Relaxed structures: R-3m MgAl2Se4(0001) on F-43m GaAs(111)B

4 cells of MgAl2Se4(0001) on 4 of GaAs(111)B, with [2-1-10] along [10-1]; the film is strained by +3.1% and +3.1% in the plane and −1.5% along its normal. The learned potential PET-MAD placed the film on the substrate, for up to three pairs of terminations. DFT then relaxed up to 6 Å on each side of the interface, with the rest of the substrate held and the rest of the film rigid, and the same atoms of each slab alone.

The interface (16 Al, 28 As, 28 Ga, 8 Mg and 32 Se atoms), relaxed in r2SCAN+rVV10:
112
Lattice="7.9899 0 0 -3.9949 6.9194 0 0 0 60.48" pbc="T T F"
Ga 3.992 2.481 7.575
Ga -2.154 5.673 7.575
Ga 2.153 5.671 7.571
As -0.003 0.291 7.659
As -1.746 3.308 7.657
As 1.741 3.31 7.656
As 0 6.915 7.719
Ga 0.002 0.004 10.14
Ga -1.991 3.454 10.14
Ga 1.993 3.455 10.137
Ga 0.003 6.918 10.215
As 1.993 1.155 11.004
As 6.001 1.155 11.005
As 0.002 4.604 11.004
As 3.996 4.611 10.994
Ga 1.998 1.153 13.441
Ga 5.992 1.153 13.441
Ga 0 4.613 13.441
Ga 3.995 4.613 13.441
As 0 2.307 14.257
As 3.995 2.307 14.257
As -1.998 5.766 14.257
As 1.998 5.766 14.257
Ga 0 2.307 16.703
Ga 3.995 2.307 16.703
Ga -1.998 5.766 16.703
Ga 1.998 5.766 16.703
As 0 0 17.519
As 3.995 0 17.519
As -1.997 3.46 17.519
As 1.997 3.46 17.519
Ga 0 0 19.965
Ga 3.995 0 19.965
Ga -1.997 3.46 19.965
Ga 1.997 3.46 19.965
As 1.998 1.153 20.781
As 5.992 1.153 20.781
As 0 4.613 20.781
As 3.995 4.613 20.781
Ga 1.998 1.153 23.227
Ga 5.992 1.153 23.227
Ga 0 4.613 23.227
Ga 3.995 4.613 23.227
As 0 2.297 23.984
As -2.007 5.772 23.979
As 2.006 5.771 23.984
As 3.992 2.308 24.213
Ga -0.005 2.149 26.395
Ga -2.127 5.84 26.392
Ga 2.13 5.848 26.395
Ga 3.978 2.315 26.818
As -1.885 3.522 27.297
As 1.854 3.541 27.306
As 0.001 6.789 27.297
As -3.99 6.916 27.54
Ga -0.027 4.628 28.501
Se 2.002 1.153 30.809
Se 5.997 1.153 30.811
Se 3.999 4.61 30.814
Se 0.003 4.612 31.089
Al 0.005 2.199 31.874
Al 3.999 2.304 31.858
Al -2.085 5.82 31.874
Al 2.093 5.819 31.874
Se 0.001 2.298 34.166
Se 3.997 2.309 34.157
Se -2.007 5.775 34.166
Se 2.009 5.775 34.166
Mg 1.999 1.156 35.56
Mg 5.994 1.156 35.56
Mg 0.001 4.616 35.56
Mg 3.996 4.616 35.56
Se 0.001 0.003 36.956
Se 3.996 0.003 36.956
Se -1.997 3.463 36.956
Se 1.998 3.463 36.956
Al 0 0.003 39.247
Al 3.995 0.003 39.247
Al -1.997 3.463 39.247
Al 1.998 3.463 39.247
Se 1.997 1.156 40.248
Se 5.992 1.156 40.248
Se 0 4.616 40.248
Se 3.995 4.616 40.248
Se 0 0.003 43.531
Se 3.995 0.003 43.531
Se -1.998 3.462 43.531
Se 1.997 3.462 43.531
Al 1.998 1.156 44.532
Al 5.992 1.156 44.532
Al 0 4.616 44.532
Al 3.995 4.616 44.532
Se 1.999 1.157 46.824
Se 5.994 1.157 46.824
Se 0.001 4.616 46.824
Se 3.996 4.616 46.824
Mg 0.001 0.003 48.219
Mg 3.996 0.003 48.219
Mg -1.996 3.463 48.219
Mg 1.999 3.463 48.219
Se 0.002 2.31 49.616
Se 3.997 2.31 49.616
Se -1.996 5.77 49.616
Se 1.999 5.77 49.616
Al 0.01 2.305 51.907
Al 4.005 2.305 51.907
Al -1.987 5.765 51.907
Al 2.008 5.765 51.907
Se -1.987 3.459 52.914
Se 2.008 3.459 52.914
Se -3.984 6.919 52.914
Se 0.011 6.919 52.914

The strained slab of R-3m MgAl2Se4(0001) alone (16 Al, 8 Mg and 32 Se atoms), relaxed in r2SCAN+rVV10:
56
Lattice="7.9899 0 0 -3.9949 6.9194 0 0 0 35.84" pbc="T T F"
Se 2.008 1.145 6.896
Se 6.003 1.145 6.896
Se 0.011 4.604 6.896
Se 4.005 4.604 6.896
Al 0.009 2.299 7.904
Al 4.004 2.299 7.904
Al -1.988 5.759 7.904
Al 2.007 5.759 7.904
Se 0.01 2.309 10.193
Se 4.005 2.309 10.193
Se -1.988 5.769 10.193
Se 2.007 5.769 10.193
Mg 2.006 1.156 11.589
Mg 6.001 1.156 11.589
Mg 0.009 4.616 11.589
Mg 4.004 4.616 11.589
Se 0.009 0.003 12.986
Se 4.003 0.003 12.986
Se -1.989 3.463 12.986
Se 2.006 3.463 12.986
Al 0.008 0.002 15.276
Al 4.003 0.002 15.276
Al -1.99 3.462 15.276
Al 2.005 3.462 15.276
Se 2.005 1.155 16.277
Se 6 1.155 16.277
Se 0.008 4.615 16.277
Se 4.003 4.615 16.277
Se 0.008 0.002 19.561
Se 4.003 0.002 19.561
Se -1.99 3.462 19.561
Se 2.005 3.462 19.561
Al 2.005 1.156 20.562
Al 6 1.156 20.562
Al 0.008 4.615 20.562
Al 4.003 4.615 20.562
Se 2.007 1.156 22.853
Se 6.002 1.156 22.853
Se 0.009 4.616 22.853
Se 4.004 4.616 22.853
Mg 0.009 0.003 24.248
Mg 4.004 0.003 24.248
Mg -1.989 3.462 24.248
Mg 2.006 3.462 24.248
Se 0.01 2.31 25.646
Se 4.005 2.31 25.646
Se -1.988 5.77 25.646
Se 2.007 5.77 25.646
Al 0.018 2.305 27.936
Al 4.013 2.305 27.936
Al -1.979 5.764 27.936
Al 2.015 5.764 27.936
Se -1.979 3.458 28.944
Se 2.016 3.458 28.944
Se -3.977 6.918 28.944
Se 0.018 6.918 28.944

The interface (16 Al, 28 As, 28 Ga, 8 Mg and 32 Se atoms), relaxed in r2SCAN+rVV10:
112
Lattice="7.9899 0 0 -3.9949 6.9194 0 0 0 61.44" pbc="T T F"
As -2.003 5.761 6.963
Ga -2.003 3.704 8.521
Ga -3.782 6.794 8.529
Ga -0.223 6.79 8.531
As 5.984 1.148 9.05
Ga 1.994 3.463 9.405
As 1.994 1.129 9.669
As -0.03 4.619 9.67
As 4.017 4.624 9.673
Ga 5.992 1.155 11.767
Ga 1.997 1.166 12.091
Ga 0.011 4.606 12.091
Ga 3.985 4.607 12.094
As 0 2.307 12.825
As 3.995 2.307 12.825
As -1.998 5.766 12.825
As 1.998 5.766 12.825
Ga 0 2.307 15.271
Ga 3.995 2.307 15.271
Ga -1.998 5.766 15.271
Ga 1.998 5.766 15.271
As 0 0 16.087
As 3.995 0 16.087
As -1.997 3.46 16.087
As 1.997 3.46 16.087
Ga 0 0 18.533
Ga 3.995 0 18.533
Ga -1.997 3.46 18.533
Ga 1.997 3.46 18.533
As 1.998 1.153 19.349
As 5.992 1.153 19.349
As 0 4.613 19.349
As 3.995 4.613 19.349
Ga 1.998 1.153 21.795
Ga 5.992 1.153 21.795
Ga 0 4.613 21.795
Ga 3.995 4.613 21.795
As 0 2.307 22.611
As 3.995 2.307 22.611
As -1.998 5.766 22.611
As 1.998 5.766 22.611
Ga -0.009 2.287 25.054
Ga 3.985 2.311 25.081
Ga -2.021 5.779 25.055
Ga 2.009 5.782 25.054
As 7.984 0.003 25.842
As -1.972 3.481 25.881
As 1.951 3.485 25.875
As -0.006 6.885 25.881
Ga 7.982 0.004 28.27
Ga 3.983 0.526 28.265
Ga 2.437 3.205 28.256
Ga 5.529 3.205 28.264
As 1.919 1.13 29.339
As 6.05 1.119 29.338
As 3.975 4.691 29.338
Se -1.996 5.785 32.447
Se 1.982 5.785 32.447
Se -0.007 2.34 32.451
Se 3.987 2.33 32.45
Al -0.008 0.023 33.437
Al 3.989 0.029 33.454
Al 1.995 3.482 33.457
Al 5.979 3.481 33.455
Se -0.014 0.029 35.731
Se 3.98 0.029 35.748
Se -2.012 3.489 35.748
Se 1.983 3.489 35.749
Mg -0.015 2.336 37.139
Mg 3.98 2.336 37.139
Mg -2.012 5.795 37.139
Mg 1.983 5.795 37.139
Se 1.982 1.183 38.536
Se 5.977 1.183 38.536
Se -0.015 4.642 38.536
Se 3.98 4.642 38.536
Al 1.982 1.182 40.826
Al 5.977 1.182 40.826
Al -0.016 4.642 40.826
Al 3.979 4.642 40.826
Se -0.016 2.335 41.827
Se 3.979 2.335 41.827
Se -2.013 5.795 41.827
Se 1.982 5.795 41.827
Se 1.981 1.182 45.111
Se 5.976 1.182 45.111
Se -0.016 4.642 45.111
Se 3.979 4.642 45.111
Al -0.016 2.335 46.112
Al 3.979 2.335 46.112
Al -2.013 5.795 46.112
Al 1.982 5.795 46.112
Se -0.014 2.336 48.403
Se 3.981 2.336 48.403
Se -2.012 5.795 48.403
Se 1.983 5.795 48.403
Mg 1.983 1.182 49.798
Mg 5.978 1.182 49.798
Mg -0.015 4.642 49.798
Mg 3.98 4.642 49.798
Se -0.014 0.03 51.196
Se 3.981 0.03 51.196
Se -2.012 3.489 51.196
Se 1.983 3.489 51.196
Al -0.006 0.025 53.486
Al 3.989 0.025 53.486
Al -2.003 3.484 53.486
Al 1.992 3.484 53.486
Se 1.992 1.178 54.494
Se 5.987 1.178 54.494
Se -0.005 4.638 54.494
Se 3.99 4.638 54.494
